Relaxed structures from a DFT study of these cases:
- a single Ti adatom on bare α-Al2O3(0001)
- a 2-atom Ti cluster on bare α-Al2O3(0001)
- a 3-atom Ti cluster on bare α-Al2O3(0001)
- a 4-atom Ti cluster on bare α-Al2O3(0001)
- a 5-atom Ti cluster on bare α-Al2O3(0001)
- a 6-atom Ti cluster on bare α-Al2O3(0001)

They can include metastable forms and reference structures, such as a clean host or a free molecule. Learned potentials proposed many of the starting structures, and made any amorphous part.

A slab (Al56O84Ti5, net moment 4 μB), relaxed in PBEsol with the first 35 atoms held:
145
Lattice="12.5758 0 0 -6.2879 10.891 0 0 0 25.3" pbc="T T F"
Al 0.001 0 2
Al 8.085 1.556 2
Al 3.594 3.112 2
Al -0.897 4.668 2
Al 7.187 6.224 2
Al 2.696 7.78 2
Al -1.796 9.336 2
O 11.002 0.59 2.137
O 1.299 1.069 2.137
O 3.871 1.453 2.137
O 6.511 2.146 2.137
O 9.383 2.625 2.137
O -0.621 3.009 2.137
O 2.019 3.702 2.137
O 4.892 4.181 2.137
O 7.464 4.565 2.137
O -2.472 5.258 2.137
O 0.401 5.737 2.137
O 2.972 6.121 2.137
O 5.612 6.814 2.137
O -4.091 7.293 2.137
O -1.519 7.677 2.137
O 1.121 8.369 2.137
O 3.994 8.848 2.137
O 6.565 9.233 2.137
O -3.37 9.925 2.137
O -0.498 10.404 2.137
O 2.074 10.789 2.137
Al 5.39 1.038 3.002
Al 0.899 2.593 3.002
Al 8.984 4.149 3.002
Al 4.492 5.705 3.002
Al 0.001 7.261 3.002
Al -4.49 8.817 3.002
Al 3.594 10.373 3.002
Al 2.689 0.522 3.286
Al 10.779 2.075 3.299
Al 6.292 3.634 3.305
Al 1.798 5.18 3.289
Al -2.699 6.736 3.296
Al 5.397 8.298 3.296
Al 0.902 9.861 3.282
O 4.276 0.071 4.27
O 6.791 0.564 4.292
O 9.595 0.94 4.294
O -0.22 1.628 4.277
O 2.3 2.114 4.275
O 5.115 2.492 4.293
O 7.869 3.184 4.304
O 10.376 3.674 4.297
O 0.613 4.048 4.291
O 3.386 4.733 4.292
O 5.902 5.226 4.324
O 8.695 5.601 4.31
O -1.117 6.284 4.303
O 1.397 6.777 4.275
O 4.224 7.151 4.277
O 6.971 7.839 4.306
O -3.099 8.326 4.273
O -0.283 8.708 4.277
O 2.474 9.405 4.274
O 4.988 9.892 4.287
O -4.78 10.26 4.284
Al 2.711 7.781 5.09
Al -1.809 9.333 5.089
Al 12.567 0.002 5.176
Al 8.091 1.57 5.199
Al 3.595 3.111 5.168
Al -0.907 4.651 5.199
Al 7.199 6.23 5.238
Al 5.419 1.067 5.614
Al 0.869 2.595 5.611
Al 8.977 4.157 5.62
Al 4.535 5.691 5.647
Al -0.02 7.242 5.607
Al -4.528 8.799 5.632
Al 3.618 10.39 5.631
O 1.101 0.957 6.424
O 2.964 6.32 6.44
O -3.181 9.824 6.427
O 8.362 0.106 6.463
O 11.196 0.511 6.468
O 3.876 1.645 6.454
O 6.708 2.023 6.525
O 9.209 2.547 6.535
O -0.611 3.251 6.504
O 2.217 3.554 6.468
O 4.703 4.05 6.525
O -2.302 5.16 6.535
O 0.237 5.629 6.48
O 5.792 6.734 6.538
O 8.313 7.206 6.531
O -1.533 7.896 6.473
O 1.284 8.253 6.45
O 3.804 8.733 6.461
O 6.558 9.464 6.509
O -0.684 10.295 6.45
O 7.48 4.771 6.573
Al 2.651 0.526 7.254
Al 1.817 5.131 7.317
Al 0.901 9.87 7.316
Al -2.683 6.754 7.537
Al 10.807 2.067 7.555
Al 6.261 3.62 7.593
Al 2.701 7.767 7.59
Al 5.403 8.348 7.56
Al -1.802 9.333 7.599
Al 12.529 0.024 7.781
Al 8.108 1.539 7.81
Al 3.624 3.06 7.783
Al -0.861 4.691 7.813
Al 7.146 6.267 7.864
O 9.623 1.072 8.64
O -0.332 1.573 8.63
O 2.442 1.913 8.591
O 3.173 4.648 8.63
O -1.227 6.262 8.64
O 2.236 9.251 8.614
O -4.715 10.469 8.595
O 6.968 0.373 8.674
O 5.103 2.591 8.696
O 7.679 3.062 8.706
O -1.991 3.582 8.688
Al 8.983 4.166 8.691
O 0.708 4.257 8.677
O 5.983 5.147 8.704
O 8.716 5.857 8.704
O 1.603 6.678 8.675
O 4.119 7.383 8.7
O 6.804 7.817 8.721
O -2.875 8.348 8.737
O -0.318 8.941 8.687
O 5.105 9.822 8.655
O -2.182 10.841 8.65
Al 5.433 1.012 9.41
Al 0.889 2.579 9.391
Al 4.466 5.723 9.372
Al -0.015 7.255 9.433
Al -4.515 8.839 9.394
Al 3.585 10.377 9.379
Ti 2.571 0.489 10.082
Ti 1.921 5.169 10.179
Ti 2.652 7.693 10.235
Ti -1.971 9.518 10.234
Ti 0.896 9.76 10.182

A slab (Al56O84Ti5, net moment 4 μB), relaxed in rev-vdW-DF2 with the first 35 atoms held:
145
Lattice="12.5758 0 0 -6.2879 10.891 0 0 0 25.3" pbc="T T F"
Al 0.001 0 2
Al 8.085 1.556 2
Al 3.594 3.112 2
Al -0.897 4.668 2
Al 7.187 6.224 2
Al 2.696 7.78 2
Al -1.796 9.336 2
O 11.002 0.59 2.137
O 1.299 1.069 2.137
O 3.871 1.453 2.137
O 6.511 2.146 2.137
O 9.383 2.625 2.137
O -0.621 3.009 2.137
O 2.019 3.702 2.137
O 4.892 4.181 2.137
O 7.464 4.565 2.137
O -2.472 5.258 2.137
O 0.401 5.737 2.137
O 2.972 6.121 2.137
O 5.612 6.814 2.137
O -4.091 7.293 2.137
O -1.519 7.677 2.137
O 1.121 8.369 2.137
O 3.994 8.848 2.137
O 6.565 9.233 2.137
O -3.37 9.925 2.137
O -0.498 10.404 2.137
O 2.074 10.789 2.137
Al 5.39 1.038 3.002
Al 0.899 2.593 3.002
Al 8.984 4.149 3.002
Al 4.492 5.705 3.002
Al 0.001 7.261 3.002
Al -4.49 8.817 3.002
Al 3.594 10.373 3.002
Al 2.689 0.522 3.294
Al 10.779 2.075 3.306
Al 6.293 3.634 3.313
Al 1.798 5.18 3.297
Al -2.699 6.736 3.305
Al 5.397 8.298 3.304
Al 0.901 9.861 3.29
O 4.275 0.069 4.28
O 6.793 0.563 4.303
O 9.595 0.939 4.301
O -0.22 1.627 4.288
O 2.302 2.114 4.286
O 5.113 2.492 4.303
O 7.868 3.183 4.312
O 10.378 3.672 4.306
O 0.612 4.049 4.301
O 3.383 4.732 4.302
O 5.9 5.226 4.33
O 8.696 5.603 4.318
O -1.116 6.285 4.312
O 1.399 6.779 4.286
O 4.221 7.153 4.287
O 6.971 7.838 4.316
O -3.097 8.327 4.285
O -0.283 8.711 4.289
O 2.473 9.403 4.284
O 4.99 9.891 4.297
O -4.779 10.262 4.293
Al 2.712 7.78 5.108
Al -1.809 9.334 5.108
Al 12.568 0.001 5.189
Al 8.094 1.571 5.21
Al 3.594 3.111 5.183
Al -0.91 4.653 5.21
Al 7.198 6.226 5.246
Al 5.419 1.067 5.631
Al 0.869 2.595 5.626
Al 8.977 4.156 5.647
Al -0.019 7.244 5.624
Al -4.526 8.798 5.649
Al 3.617 10.388 5.645
Al 4.533 5.692 5.661
O 1.102 0.958 6.446
O 8.362 0.103 6.482
O 11.195 0.506 6.488
O 3.875 1.643 6.478
O 6.707 2.028 6.545
O 9.21 2.538 6.545
O -0.613 3.248 6.525
O 2.214 3.556 6.489
O 4.702 4.052 6.541
O -2.294 5.163 6.546
O 0.24 5.632 6.502
O 2.963 6.321 6.464
O -1.531 7.896 6.497
O 1.282 8.255 6.478
O 3.803 8.733 6.485
O 6.56 9.46 6.527
O -3.182 9.826 6.454
O -0.683 10.298 6.476
O 7.471 4.776 6.578
O 5.788 6.734 6.554
O 8.316 7.204 6.552
Al 2.65 0.528 7.285
Al 1.818 5.133 7.343
Al 0.903 9.871 7.344
Al 10.804 2.065 7.569
Al 6.265 3.624 7.604
Al -2.682 6.749 7.554
Al 2.699 7.769 7.622
Al 5.402 8.343 7.579
Al -1.804 9.334 7.631
Al 12.53 0.019 7.806
Al 8.111 1.54 7.829
Al 3.62 3.062 7.809
Al -0.863 4.691 7.833
Al 7.149 6.26 7.879
O 2.435 1.92 8.628
O -4.72 10.46 8.631
O 6.966 0.38 8.698
O 9.623 1.075 8.667
O -0.335 1.569 8.655
O 5.104 2.597 8.722
O 7.686 3.064 8.737
O -1.992 3.584 8.722
O 0.704 4.254 8.705
O 3.178 4.652 8.661
O 5.99 5.143 8.727
O 8.714 5.847 8.736
O -1.23 6.258 8.669
O 1.597 6.686 8.715
O 4.118 7.372 8.731
O 6.802 7.807 8.742
O -0.315 8.937 8.721
O 2.247 9.258 8.653
O 5.107 9.818 8.682
O -2.178 10.845 8.692
Al 8.987 4.163 8.848
O -2.881 8.346 8.766
Al 5.439 1.024 9.445
Al 0.874 2.579 9.43
Al 4.48 5.715 9.414
Al -4.524 8.825 9.436
Al 3.598 10.387 9.424
Al -0.022 7.253 9.464
Ti 2.555 0.484 10.132
Ti 1.921 5.157 10.231
Ti 0.905 9.773 10.231
Ti 2.671 7.69 10.29
Ti -1.977 9.518 10.29

A slab (Al56O84Ti5), relaxed in PBEsol with the first 35 atoms held:
145
Lattice="12.5758 0 0 -6.2879 10.891 0 0 0 25.3" pbc="T T F"
Al 0.001 0 2
Al 8.085 1.556 2
Al 3.594 3.112 2
Al -0.897 4.668 2
Al 7.187 6.224 2
Al 2.696 7.78 2
Al -1.796 9.336 2
O 11.002 0.59 2.137
O 1.299 1.069 2.137
O 3.871 1.453 2.137
O 6.511 2.146 2.137
O 9.383 2.625 2.137
O -0.621 3.009 2.137
O 2.019 3.702 2.137
O 4.892 4.181 2.137
O 7.464 4.565 2.137
O -2.472 5.258 2.137
O 0.401 5.737 2.137
O 2.972 6.121 2.137
O 5.612 6.814 2.137
O -4.091 7.293 2.137
O -1.519 7.677 2.137
O 1.121 8.369 2.137
O 3.994 8.848 2.137
O 6.565 9.233 2.137
O -3.37 9.925 2.137
O -0.498 10.404 2.137
O 2.074 10.789 2.137
Al 5.39 1.038 3.002
Al 0.899 2.593 3.002
Al 8.984 4.149 3.002
Al 4.492 5.705 3.002
Al 0.001 7.261 3.002
Al -4.49 8.817 3.002
Al 3.594 10.373 3.002
Al 2.697 0.519 3.302
Al 10.781 2.068 3.3
Al 6.282 3.625 3.29
Al 1.802 5.185 3.296
Al -2.688 6.748 3.294
Al 5.384 8.304 3.285
Al 0.897 9.855 3.298
O 4.279 0.067 4.289
O 6.783 0.56 4.286
O 9.59 0.954 4.305
O -0.21 1.631 4.289
O 2.308 2.116 4.305
O 5.107 2.488 4.29
O 7.875 3.168 4.301
O 10.392 3.682 4.315
O 0.63 4.044 4.296
O 3.381 4.723 4.297
O 5.904 5.213 4.277
O 8.703 5.591 4.284
O -1.134 6.264 4.323
O 1.382 6.776 4.287
O 4.201 7.149 4.272
O 6.973 7.853 4.262
O -3.087 8.334 4.293
O -0.299 8.705 4.297
O 2.465 9.407 4.276
O 4.989 9.905 4.275
O -4.772 10.274 4.287
Al 7.187 6.244 5.101
Al -0.005 0.01 5.176
Al 8.058 1.539 5.222
Al 3.611 3.103 5.214
Al -0.852 4.642 5.21
Al 2.679 7.781 5.162
Al -1.797 9.347 5.206
Al 8.981 4.131 5.535
Al 5.387 1.032 5.6
Al 0.921 2.588 5.617
Al 4.461 5.684 5.616
Al -0.019 7.262 5.611
Al -4.464 8.834 5.622
Al 3.583 10.405 5.628
O 5.805 6.703 6.4
O 3.788 8.741 6.405
O 6.563 9.431 6.438
O 8.357 0.138 6.481
O 11.205 0.478 6.489
O 1.129 0.971 6.506
O 3.902 1.659 6.532
O 6.668 2.025 6.515
O -0.592 3.22 6.514
O 2.209 3.602 6.526
O 4.73 4.08 6.498
O 7.499 4.741 6.519
O 0.177 5.644 6.527
O 2.959 6.345 6.472
O 8.291 7.178 6.463
O -1.527 7.871 6.527
O 1.274 8.262 6.493
O -3.17 9.827 6.473
O -0.679 10.32 6.519
O 9.212 2.579 6.568
O -2.445 5.101 6.66
Al 5.35 8.305 7.249
Al 2.688 0.494 7.532
Al 6.285 3.615 7.535
Al 1.848 5.207 7.544
Al 0.919 9.866 7.526
Al 10.802 2.011 7.586
Al 7.156 6.239 7.611
Al -2.733 6.806 7.578
Al 3.612 3.161 7.825
Al -0.876 4.652 7.847
Al 2.692 7.808 7.752
Al -1.835 9.337 7.813
Al 6.308 10.849 7.774
Al 8.127 1.52 7.862
Al 9.033 4.157 8.219
O 4.27 7.363 8.533
O 7.714 3.111 8.625
O 6.786 7.718 8.635
O 2.336 9.332 8.601
O 5.134 9.713 8.571
O -4.764 10.402 8.619
O 6.968 0.441 8.691
Al 5.385 1.049 8.658
O 9.643 1.04 8.688
O -0.37 1.471 8.686
O 2.5 2.007 8.674
O 5.131 2.732 8.697
O -1.999 3.525 8.673
O 0.662 4.261 8.689
O 3.265 4.705 8.677
O 6.086 5.202 8.671
O 8.593 5.809 8.726
O -1.327 6.195 8.688
O 1.594 6.691 8.66
Al -0.004 7.268 8.731
O -2.993 8.255 8.668
O -0.289 8.934 8.664
O -2.211 10.862 8.683
Al 0.911 2.58 8.76
Al 4.502 5.756 9.318
Al 3.582 10.318 9.348
Al -4.49 8.847 9.38
Ti 5.345 8.321 10.051
Ti 7.099 6.313 10.271
Ti 5.14 6.643 12.026
Ti 6.971 8.356 12.081
Ti 4.458 9.07 12.257

A slab (Al56O84Ti5), relaxed in rev-vdW-DF2 with the first 35 atoms held:
145
Lattice="12.5758 0 0 -6.2879 10.891 0 0 0 25.3" pbc="T T F"
Al 0.001 0 2
Al 8.085 1.556 2
Al 3.594 3.112 2
Al -0.897 4.668 2
Al 7.187 6.224 2
Al 2.696 7.78 2
Al -1.796 9.336 2
O 11.002 0.59 2.137
O 1.299 1.069 2.137
O 3.871 1.453 2.137
O 6.511 2.146 2.137
O 9.383 2.625 2.137
O -0.621 3.009 2.137
O 2.019 3.702 2.137
O 4.892 4.181 2.137
O 7.464 4.565 2.137
O -2.472 5.258 2.137
O 0.401 5.737 2.137
O 2.972 6.121 2.137
O 5.612 6.814 2.137
O -4.091 7.293 2.137
O -1.519 7.677 2.137
O 1.121 8.369 2.137
O 3.994 8.848 2.137
O 6.565 9.233 2.137
O -3.37 9.925 2.137
O -0.498 10.404 2.137
O 2.074 10.789 2.137
Al 5.39 1.038 3.002
Al 0.899 2.593 3.002
Al 8.984 4.149 3.002
Al 4.492 5.705 3.002
Al 0.001 7.261 3.002
Al -4.49 8.817 3.002
Al 3.594 10.373 3.002
Al 2.697 0.519 3.309
Al 10.781 2.068 3.308
Al 6.282 3.625 3.299
Al 1.802 5.186 3.304
Al -2.687 6.748 3.302
Al 5.384 8.304 3.293
Al 0.897 9.855 3.306
O 4.278 0.066 4.299
O 6.784 0.559 4.296
O 9.59 0.956 4.316
O -0.213 1.63 4.298
O 2.307 2.115 4.312
O 5.107 2.49 4.299
O 7.875 3.171 4.31
O 10.392 3.683 4.326
O 0.631 4.044 4.303
O 3.381 4.723 4.306
O 5.904 5.214 4.288
O 8.704 5.594 4.296
O -1.135 6.262 4.334
O 1.384 6.774 4.297
O 4.2 7.151 4.283
O 6.972 7.851 4.273
O -3.087 8.334 4.303
O -0.297 8.704 4.304
O 2.465 9.407 4.286
O 4.991 9.905 4.286
O -4.773 10.274 4.297
Al 7.186 6.244 5.117
Al -0.004 0.01 5.188
Al 8.056 1.542 5.23
Al 3.607 3.101 5.222
Al -0.848 4.64 5.217
Al 2.678 7.782 5.175
Al -1.794 9.345 5.215
Al 5.385 1.032 5.628
Al 0.92 2.587 5.638
Al 8.982 4.134 5.555
Al 4.461 5.684 5.631
Al -0.019 7.26 5.633
Al -4.463 8.835 5.637
Al 3.582 10.405 5.641
O 5.801 6.707 6.425
O 3.79 8.743 6.428
O 8.354 0.136 6.501
O 11.202 0.479 6.51
O 1.128 0.966 6.52
O 3.889 1.662 6.543
O 6.676 2.031 6.525
O -0.599 3.22 6.528
O 2.208 3.605 6.54
O 4.731 4.08 6.518
O 7.495 4.746 6.537
O 0.181 5.636 6.542
O 2.96 6.343 6.495
O 8.291 7.183 6.487
O -1.53 7.871 6.54
O 1.278 8.264 6.508
O 6.563 9.429 6.46
O -3.171 9.83 6.494
O -0.676 10.31 6.532
O 9.215 2.58 6.586
O -2.446 5.106 6.689
Al 5.349 8.307 7.278
Al 2.689 0.498 7.546
Al 6.284 3.612 7.547
Al 0.917 9.863 7.539
Al 10.805 2.015 7.6
Al 1.845 5.204 7.559
Al 7.153 6.244 7.638
Al -2.728 6.81 7.593
Al 3.609 3.155 7.84
Al 2.691 7.809 7.776
Al -1.828 9.339 7.829
Al 6.309 10.85 7.798
Al 8.122 1.524 7.876
Al -0.871 4.654 7.865
Al 9.038 4.16 8.273
O 4.266 7.362 8.572
O 2.334 9.333 8.629
O 5.133 9.72 8.606
O -4.761 10.404 8.647
O 6.966 0.446 8.722
O 9.639 1.047 8.709
O -0.365 1.473 8.715
O 2.496 2.009 8.706
O 5.127 2.727 8.727
O 7.712 3.113 8.651
O -1.992 3.527 8.704
O 0.66 4.255 8.72
O 3.26 4.699 8.7
O 6.08 5.203 8.696
O -1.318 6.197 8.72
O 1.59 6.692 8.691
O 6.791 7.723 8.67
O -2.985 8.258 8.693
O -0.288 8.93 8.697
O -2.204 10.864 8.713
Al 5.386 1.05 8.824
O 8.594 5.812 8.758
Al 0.911 2.579 8.874
Al -0.001 7.269 8.855
Al 4.495 5.747 9.35
Al -4.48 8.85 9.411
Al 3.575 10.329 9.378
Ti 5.347 8.328 10.103
Ti 7.101 6.296 10.32
Ti 5.132 6.634 12.084
Ti 6.99 8.35 12.141
Ti 4.442 9.089 12.307

A slab (Al56O84Ti6, net moment 6 μB), relaxed in r2SCAN+rVV10 with the first 35 atoms held:
146
Lattice="12.5758 0 0 -6.2879 10.891 0 0 0 25.3" pbc="T T F"
Al 0.001 0 2
Al 8.085 1.556 2
Al 3.594 3.112 2
Al -0.897 4.668 2
Al 7.187 6.224 2
Al 2.696 7.78 2
Al -1.796 9.336 2
O 11.002 0.59 2.137
O 1.299 1.069 2.137
O 3.871 1.453 2.137
O 6.511 2.146 2.137
O 9.383 2.625 2.137
O -0.621 3.009 2.137
O 2.019 3.702 2.137
O 4.892 4.181 2.137
O 7.464 4.565 2.137
O -2.472 5.258 2.137
O 0.401 5.737 2.137
O 2.972 6.121 2.137
O 5.612 6.814 2.137
O -4.091 7.293 2.137
O -1.519 7.677 2.137
O 1.121 8.369 2.137
O 3.994 8.848 2.137
O 6.565 9.233 2.137
O -3.37 9.925 2.137
O -0.498 10.404 2.137
O 2.074 10.789 2.137
Al 5.39 1.038 3.002
Al 0.899 2.593 3.002
Al 8.984 4.149 3.002
Al 4.492 5.705 3.002
Al 0.001 7.261 3.002
Al -4.49 8.817 3.002
Al 3.594 10.373 3.002
Al 2.702 0.52 3.277
Al 10.775 2.079 3.294
Al 6.294 3.625 3.285
Al 1.792 5.185 3.275
Al -2.688 6.736 3.287
Al 5.386 8.302 3.276
Al 0.897 9.859 3.288
O 4.267 0.043 4.293
O 6.79 0.561 4.295
O 9.598 0.936 4.308
O -0.221 1.629 4.283
O 2.294 2.108 4.26
O 5.11 2.482 4.258
O 7.876 3.184 4.295
O 10.378 3.682 4.289
O 0.609 4.043 4.282
O 3.379 4.731 4.263
O 5.89 5.223 4.28
O 8.694 5.626 4.305
O -1.116 6.286 4.283
O 1.402 6.779 4.262
O 4.211 7.156 4.262
O 6.98 7.835 4.288
O -3.092 8.343 4.28
O -0.28 8.709 4.276
O 2.485 9.411 4.265
O 5.017 9.894 4.301
O -4.792 10.264 4.279
Al 3.601 3.101 5.096
Al 2.688 7.788 5.094
Al -0.006 0.037 5.181
Al 8.08 1.569 5.221
Al -0.904 4.67 5.191
Al 7.167 6.2 5.184
Al -1.767 9.317 5.192
Al -4.483 8.81 5.475
Al 5.42 1.022 5.628
Al 0.869 2.605 5.615
Al 8.997 4.149 5.621
Al 4.501 5.688 5.601
Al -0.009 7.266 5.623
Al 3.58 10.405 5.636
O 1.119 0.963 6.449
O 3.862 1.662 6.409
O 2.214 3.59 6.432
O 4.704 4.056 6.434
O 2.981 6.32 6.433
O 5.795 6.721 6.442
O 1.318 8.261 6.442
O 3.82 8.734 6.417
O 8.343 0.099 6.502
O 11.223 0.459 6.502
O 6.686 2.051 6.49
O 9.208 2.528 6.527
O -0.621 3.235 6.495
O 7.478 4.807 6.486
O -2.292 5.164 6.509
O 0.235 5.628 6.451
O -1.524 7.896 6.46
O -3.278 9.78 6.51
O -0.711 10.281 6.491
O 8.283 7.322 6.609
O 6.669 9.396 6.565
Al 2.71 0.541 7.331
Al 1.798 5.169 7.323
Al 5.355 8.294 7.352
Al 6.269 3.624 7.509
Al 10.791 2.062 7.566
Al 3.608 3.101 7.606
Al -2.614 6.747 7.573
Al 2.685 7.785 7.593
Al 0.882 9.854 7.552
Al -0.006 0.066 7.821
Al 8.073 1.507 7.834
Al -0.863 4.671 7.793
Al 7.148 6.196 7.806
Al -1.728 9.316 7.817
Al -4.482 8.794 8.064
O 4.084 0.022 8.582
O 2.488 2.008 8.603
O 5.039 2.693 8.646
O 0.701 4.24 8.622
O 3.22 4.605 8.643
O 5.978 5.128 8.567
O 8.7 5.804 8.645
O -1.2 6.22 8.628
O 1.638 6.654 8.611
O 4.182 7.357 8.611
O -2.929 8.262 8.619
O -0.235 8.837 8.637
O 2.342 9.241 8.633
O 5.151 9.751 8.619
O -4.719 10.467 8.621
O 6.882 0.453 8.663
O 9.62 1.046 8.661
O -0.324 1.588 8.658
O 7.673 3.079 8.652
O -2.003 3.571 8.673
O 6.743 7.789 8.651
Al 8.984 4.143 8.814
Al 3.588 10.336 9.345
Al 5.384 1.06 9.38
Al 0.925 2.601 9.385
Al 4.547 5.705 9.402
Al 0.022 7.253 9.37
Ti 2.841 0.562 10.183
Ti 1.86 5.197 10.2
Ti 5.315 8.302 10.213
Ti 3.654 3.202 10.313
Ti 2.717 7.769 10.291
Ti 3.765 6.017 11.85

A slab (Al56O84Ti6, net moment 6 μB), relaxed in r2SCAN+rVV10 with the first 35 atoms held:
146
Lattice="12.5758 0 0 -6.2879 10.891 0 0 0 25.3" pbc="T T F"
Al 0.001 0 2
Al 8.085 1.556 2
Al 3.594 3.112 2
Al -0.897 4.668 2
Al 7.187 6.224 2
Al 2.696 7.78 2
Al -1.796 9.336 2
O 11.002 0.59 2.137
O 1.299 1.069 2.137
O 3.871 1.453 2.137
O 6.511 2.146 2.137
O 9.383 2.625 2.137
O -0.621 3.009 2.137
O 2.019 3.702 2.137
O 4.892 4.181 2.137
O 7.464 4.565 2.137
O -2.472 5.258 2.137
O 0.401 5.737 2.137
O 2.972 6.121 2.137
O 5.612 6.814 2.137
O -4.091 7.293 2.137
O -1.519 7.677 2.137
O 1.121 8.369 2.137
O 3.994 8.848 2.137
O 6.565 9.233 2.137
O -3.37 9.925 2.137
O -0.498 10.404 2.137
O 2.074 10.789 2.137
Al 5.39 1.038 3.002
Al 0.899 2.593 3.002
Al 8.984 4.149 3.002
Al 4.492 5.705 3.002
Al 0.001 7.261 3.002
Al -4.49 8.817 3.002
Al 3.594 10.373 3.002
Al 2.691 0.517 3.272
Al 10.783 2.079 3.288
Al 6.293 3.638 3.287
Al 1.793 5.185 3.279
Al -2.697 6.737 3.284
Al 5.396 8.293 3.292
Al 0.898 9.857 3.277
O 4.286 0.068 4.256
O 6.809 0.566 4.298
O 9.588 0.935 4.293
O -0.228 1.604 4.297
O 2.298 2.111 4.258
O 5.114 2.488 4.272
O 7.866 3.18 4.285
O 10.378 3.667 4.282
O 0.603 4.035 4.275
O 3.377 4.746 4.267
O 5.894 5.239 4.292
O 8.696 5.596 4.286
O -1.115 6.282 4.28
O 1.395 6.781 4.274
O 4.203 7.185 4.308
O 6.976 7.842 4.284
O -3.092 8.331 4.254
O -0.275 8.713 4.264
O 2.487 9.396 4.296
O 4.988 9.899 4.294
O -4.776 10.266 4.268
Al 3.592 3.123 5.096
Al -1.802 9.327 5.084
Al 8.09 1.596 5.199
Al -0.91 4.656 5.181
Al 7.2 6.229 5.208
Al 2.667 7.765 5.179
Al -6.265 10.866 5.189
Al 3.606 10.387 5.524
Al 5.41 1.051 5.599
Al 0.866 2.591 5.604
Al 8.982 4.162 5.609
Al 4.53 5.73 5.636
Al -0.015 7.241 5.605
Al -4.508 8.788 5.62
O 1.117 0.963 6.443
O 3.863 1.647 6.424
O 2.205 3.58 6.421
O 4.709 4.058 6.442
O 0.23 5.612 6.437
O -1.525 7.894 6.428
O -3.173 9.823 6.395
O -0.68 10.294 6.424
O 8.396 0.075 6.515
O 11.132 0.464 6.546
O 6.689 2.024 6.515
O 9.188 2.543 6.502
O -0.62 3.232 6.489
O 7.475 4.769 6.512
O -2.29 5.149 6.493
O 2.976 6.358 6.451
O 5.822 6.74 6.482
O 8.329 7.185 6.484
O 1.3 8.24 6.471
O 6.58 9.462 6.476
O 3.79 8.879 6.632
Al 2.691 0.495 7.297
Al 1.796 5.179 7.328
Al 0.87 9.828 7.341
Al 6.262 3.663 7.53
Al -2.672 6.745 7.502
Al 10.818 2.101 7.556
Al 3.597 3.1 7.6
Al 5.459 8.281 7.596
Al -1.809 9.318 7.58
Al 0.04 0.015 7.801
Al 8.059 1.565 7.803
Al -0.863 4.693 7.778
Al 7.177 6.246 7.813
Al 2.703 7.72 7.827
Al 3.628 10.329 8.216
O 9.601 1.098 8.597
O -0.293 1.579 8.625
O 2.522 1.984 8.633
O 0.694 4.236 8.637
O 3.194 4.618 8.552
O 6.005 5.138 8.621
O -1.226 6.247 8.589
O 1.541 6.61 8.645
O 4.235 7.295 8.626
O -2.873 8.292 8.638
O -0.303 8.915 8.592
O 5.203 9.798 8.647
O -4.684 10.458 8.578
O -2.186 10.816 8.595
O 6.898 0.408 8.652
O 5.02 2.664 8.664
O 7.661 3.08 8.679
O -2.002 3.589 8.662
O 8.726 5.819 8.653
O 6.88 7.788 8.67
O 2.241 9.318 8.66
Al 8.978 4.152 8.786
Al 4.497 5.698 9.347
Al -4.456 8.81 9.337
Al 5.357 1.038 9.384
Al 0.93 2.599 9.359
Al -0.003 7.25 9.354
Ti 2.698 0.383 10.186
Ti 1.914 5.055 10.198
Ti 0.731 9.853 10.203
Ti 3.588 2.929 10.337
Ti -1.876 9.381 10.281
Ti 4.557 0.713 11.859
